Relaxed structures: I4/mmm In(101) on Cmcm ZrTe5(010)

16 cells of In(101) on 3 of ZrTe5(010), with [10-1] along [100]; the film is strained by +4.5% and +3.5% in the plane and −6.8% along its normal. The learned potential PET-MAD placed the film on the substrate, for up to three pairs of terminations. DFT then relaxed up to 6 Å on each side of the interface, with the rest of the substrate held and the rest of the film rigid, and the same atoms of each slab alone.

The interface (In80Te60Zr12), relaxed in r2SCAN+rVV10:
152
Lattice="12.0477 0 0 0 13.6843 0 0 0 38.4" pbc="T T F"
Te 2.003 2.036 6.716
Te 6.019 2.036 6.716
Te 10.035 2.036 6.716
Te 2 4.793 6.707
Te 6.016 4.793 6.707
Te 10.032 4.793 6.707
Te 4.014 10.272 8.112
Te 8.03 10.272 8.112
Te 12.045 10.272 8.112
Zr 4.009 3.423 8.405
Zr 8.025 3.423 8.405
Zr 12.041 3.423 8.405
Te 2.003 7.713 8.801
Te 6.019 7.713 8.801
Te 10.035 7.713 8.801
Te 2.001 12.814 8.803
Te 6.017 12.814 8.803
Te 10.033 12.814 8.803
Te 4.013 0.89 9.982
Te 8.029 0.89 9.982
Te 12.045 0.89 9.982
Te 4.011 5.956 9.977
Te 8.026 5.956 9.977
Te 12.042 5.956 9.977
Zr 2.009 10.264 10.343
Zr 6.025 10.264 10.343
Zr 10.041 10.264 10.343
Te 2.003 3.431 10.629
Te 6.019 3.431 10.629
Te 10.035 3.431 10.629
Te 0 8.884 12.033
Te 4.016 8.884 12.033
Te 8.032 8.884 12.033
Te 0 11.642 12.033
Te 4.016 11.642 12.033
Te 8.032 11.642 12.033
Te 0 2.042 14.086
Te 4.016 2.042 14.086
Te 8.032 2.042 14.086
Te 0 4.8 14.086
Te 4.016 4.8 14.086
Te 8.032 4.8 14.086
Zr 2.007 3.432 15.717
Zr 6.021 3.423 15.73
Zr 10.042 3.419 15.72
Te 6.062 10.331 15.834
Te 1.959 10.243 15.893
Te 10.085 10.337 15.902
Te 3.934 7.873 16.207
Te 8.051 7.856 16.265
Te 4.096 12.665 16.299
Te 8.129 12.741 16.334
Te 11.999 7.818 16.353
Te 0.01 12.681 16.407
Te 6.028 5.959 17.193
Te 2.014 0.936 17.257
Te 6.03 0.96 17.329
Te 2.022 5.903 17.281
Te 10.04 5.871 17.338
Te 10.051 0.99 17.387
Te 8.037 3.376 17.977
Te 12.046 3.509 17.956
Te 4.012 3.56 17.964
Zr 4.033 10.238 18.079
Zr 8.067 10.3 18.11
Zr 0.001 10.241 18.267
Te 9.981 8.484 19.547
Te 2.131 8.422 19.573
Te 6.066 8.669 19.56
Te 5.976 11.98 19.639
Te 2.139 11.778 19.733
Te 10.018 12.042 19.718
In 1.946 0.899 20.214
In 6.454 5.842 20.195
In 4.9 1.099 20.316
In 8.913 2.799 21.129
In 11.555 4.2 21.151
In 11.264 0.824 21.264
In 3.622 5.971 21.259
In 9.031 5.923 21.587
In 0.123 10.438 21.642
In 7.868 0.058 21.661
In 2.257 3.397 21.742
In 0.043 7.124 21.757
In 8.876 10.068 21.766
In 6.029 3.347 21.856
In 5.906 10.387 22.093
In 3.245 9.15 22.223
In 4.344 0.833 23.833
In 0.812 12.603 23.767
In 10.134 0.464 24.101
In 7.158 5.348 24.112
In 10.022 7.384 24.124
In 3.658 11.597 24.065
In 1.177 1.968 24.19
In 10.28 3.836 24.157
In 4.067 3.962 24.179
In 1.145 5.461 24.168
In 4.276 7.099 24.175
In 7.08 8.542 24.163
In 1.105 8.802 24.246
In 7.166 12.235 24.209
In 7.344 2.005 24.261
In 10.224 10.726 24.282
In 2.249 0.328 26.633
In 8.273 0.328 26.633
In 5.261 2.038 26.633
In 11.285 2.038 26.633
In 2.249 3.749 26.633
In 8.273 3.749 26.633
In 5.261 5.459 26.633
In 11.285 5.459 26.633
In 2.249 7.17 26.633
In 8.273 7.17 26.633
In 5.261 8.88 26.633
In 11.285 8.88 26.633
In 2.249 10.591 26.633
In 8.273 10.591 26.633
In 5.261 12.301 26.633
In 11.285 12.301 26.633
In 0.267 0.318 29.114
In 6.29 0.318 29.114
In 3.279 2.029 29.114
In 9.302 2.029 29.114
In 0.267 3.739 29.114
In 6.29 3.739 29.114
In 3.279 5.45 29.114
In 9.302 5.45 29.114
In 0.267 7.16 29.114
In 6.29 7.16 29.114
In 3.279 8.871 29.114
In 9.302 8.871 29.114
In 0.267 10.582 29.114
In 6.29 10.582 29.114
In 3.279 12.292 29.114
In 9.302 12.292 29.114
In 4.309 0.32 31.719
In 10.333 0.32 31.719
In 1.297 2.03 31.719
In 7.321 2.03 31.719
In 4.309 3.741 31.719
In 10.333 3.741 31.719
In 1.297 5.452 31.719
In 7.321 5.452 31.719
In 4.309 7.162 31.719
In 10.333 7.162 31.719
In 1.297 8.873 31.719
In 7.321 8.873 31.719
In 4.309 10.583 31.719
In 10.333 10.583 31.719
In 1.297 12.294 31.719
In 7.321 12.294 31.719

The strained slab of I4/mmm In(101) alone (In80), relaxed in r2SCAN+rVV10:
80
Lattice="12.0477 0 0 0 13.6843 0 0 0 24" pbc="T T F"
In 0.141 0.289 6.917
In 6.165 0.289 6.917
In 3.153 1.999 6.917
In 9.176 1.999 6.917
In 0.141 3.71 6.917
In 6.165 3.71 6.917
In 3.153 5.42 6.917
In 9.176 5.42 6.917
In 0.141 7.131 6.917
In 6.165 7.131 6.917
In 3.153 8.841 6.917
In 9.176 8.841 6.917
In 0.141 10.552 6.917
In 6.165 10.552 6.917
In 3.153 12.262 6.917
In 9.176 12.262 6.917
In 4.179 0.282 9.52
In 10.203 0.282 9.52
In 1.167 1.993 9.52
In 7.191 1.993 9.52
In 4.179 3.704 9.52
In 10.203 3.704 9.52
In 1.167 5.414 9.52
In 7.191 5.414 9.52
In 4.179 7.125 9.52
In 10.203 7.125 9.52
In 1.167 8.835 9.52
In 7.191 8.835 9.52
In 4.179 10.546 9.52
In 10.203 10.546 9.52
In 1.167 12.256 9.52
In 7.191 12.256 9.52
In 2.193 0.286 11.998
In 8.217 0.286 11.998
In 5.205 1.997 11.998
In 11.229 1.997 11.998
In 2.193 3.707 11.998
In 8.217 3.707 11.998
In 5.205 5.418 11.998
In 11.229 5.418 11.998
In 2.193 7.128 11.998
In 8.217 7.128 11.998
In 5.205 8.839 11.998
In 11.229 8.839 11.998
In 2.193 10.549 11.998
In 8.217 10.549 11.998
In 5.205 12.26 11.998
In 11.229 12.26 11.998
In 0.21 0.277 14.478
In 6.234 0.277 14.478
In 3.222 1.987 14.478
In 9.246 1.987 14.478
In 0.21 3.698 14.478
In 6.234 3.698 14.478
In 3.222 5.408 14.478
In 9.246 5.408 14.478
In 0.21 7.119 14.478
In 6.234 7.119 14.478
In 3.222 8.829 14.478
In 9.246 8.829 14.478
In 0.21 10.54 14.478
In 6.234 10.54 14.478
In 3.222 12.25 14.478
In 9.246 12.25 14.478
In 4.253 0.278 17.083
In 10.277 0.278 17.083
In 1.241 1.989 17.083
In 7.265 1.989 17.083
In 4.253 3.699 17.083
In 10.277 3.699 17.083
In 1.241 5.41 17.083
In 7.265 5.41 17.083
In 4.253 7.12 17.083
In 10.277 7.12 17.083
In 1.241 8.831 17.083
In 7.265 8.831 17.083
In 4.253 10.541 17.083
In 10.277 10.541 17.083
In 1.241 12.252 17.083
In 7.265 12.252 17.083
